Relaxed structures from a DFT study of these cases:
- MoO2Br2 adsorbed on amorphous WO3 with 4.1 OH per nm² (a model of tungsten's native oxide)
- the reaction MoO2Br2 → MoO2Br* + Br* on amorphous WO3 with 4.1 OH per nm² (a model of tungsten's native oxide)
- the reaction O-H* + MoO2Br2 → O-MoOBr2(OH)* on amorphous WO3 with 4.1 OH per nm² (a model of tungsten's native oxide)
- the reaction O-H* + MoO2Br2 → O-MoO2Br* + HBr on amorphous WO3 with 4.1 OH per nm² (a model of tungsten's native oxide)

They can include metastable forms and reference structures, such as a clean host or a free molecule. Learned potentials proposed many of the starting structures, and made any amorphous part.

A slab (Br2H6MoO77W24), relaxed in r2SCAN+rVV10 with the first 41 atoms held:
110
Lattice="13 0 0 -6.5 11.2583 0 0 0 30" pbc="T T F"
O 9.265 6.312 6
O 4.03 7.802 6.834
O 5.082 1.396 6.901
O 6.802 7.093 6.996
W 8.525 6.497 7.505
O 9.619 2.319 7.848
W 5.19 7.299 7.954
O -4.59 11.031 8.09
O 8.461 4.839 8.161
O -3.351 7.589 8.39
W 5.209 1.922 8.495
O -0.436 8.037 8.542
O 4.078 3.421 8.591
O 6.772 2.964 8.651
O 0 2.267 8.779
O 4.562 5.848 8.786
O 1.914 5.646 9.039
W 8.707 3.062 9.056
O 5.324 8.605 9.173
O 6.236 0.538 9.312
O -2.498 9.728 9.434
O 3.776 1.086 9.534
O 7.17 6.813 9.628
W -1.751 8.041 9.59
W 3.144 4.679 9.686
W -3.952 10.958 9.659
O -5.116 9.355 10.006
O -2.032 6.262 10.066
O 8.383 1.628 10.191
O 9.856 3.882 10.182
O 2.038 3.284 10.321
W 0.402 2.379 10.408
O 1.269 0.734 10.642
W 6.707 8.163 10.662
O -0.513 4.042 10.75
W 7.045 0.512 11.014
O 11.819 1.503 11.228
O 2.555 7.682 11.188
O 1.342 10.29 11.179
O 3.686 5.254 11.292
O -0.996 8.367 11.286
O 5.689 9.832 11.319
W -1.931 4.934 11.452
O 5.277 7.295 11.642
O 5.363 0.199 11.728
O -3.509 10.408 11.777
O 9.238 5.735 12.03
O 7.751 7.89 12.202
W 5.127 11.235 12.227
O -1.008 6.111 12.442
W 3.578 7.04 12.369
O 7.248 1.641 12.521
O 3.246 1.699 12.64
O 3.477 10.962 12.723
O 10.628 3.742 12.777
W 3.889 0.154 12.937
O 0.64 2.835 12.862
W -0.716 8.157 13.179
W 8.739 6.801 13.364
O 0.998 8.673 13.377
O 2.376 5.996 13.465
O -2.718 7.683 13.45
O 3.576 8.442 13.582
O -1.391 9.699 13.605
O 6.13 11.213 13.674
O 4.658 5.838 14.104
O 7.251 5.877 14.052
O 5.31 0.917 14.241
W 6.804 1.893 14.344
O 8.625 2.887 14.334
O 6.085 3.48 14.356
W 0.719 3.257 14.543
W 2.403 9.769 14.467
O -3.734 10.897 14.509
O 1.439 11.254 14.45
O 9.68 5.452 14.65
O 10.946 1.766 14.664
O 2.6 3.5 14.731
W 10.152 3.707 14.707
O -0.908 4.074 14.785
O -0.575 7.17 14.838
O 8.187 8.223 14.857
W 3.094 5.307 15.106
H -1.398 6.716 15.075
O 3.979 10.458 15.342
H 0.485 5.806 15.406
O 0.434 1.779 15.497
O 1.11 5.055 15.537
W 6.096 5.467 15.48
W -4.655 9.815 15.621
W 11.763 0.505 15.662
O 1.823 8.999 15.887
O 6.724 10.481 16.121
O 7.108 1.836 16.224
O 4.449 4.668 16.193
O 2.893 6.749 16.203
H 2.305 7.553 16.229
O 6.096 6.954 16.292
O -1.098 9.832 16.318
O 10.15 3.495 16.55
O 7.183 4.505 16.622
H 7.268 3.524 16.657
H 7.246 1.076 16.812
O -3.711 9.613 17.046
H 10.52 2.762 17.079
O 11.348 1.059 17.225
Br 3.662 1.316 17.473
Mo -1.488 10.574 17.769
O 6.468 0.034 18.24
Br -1.891 9.004 19.544
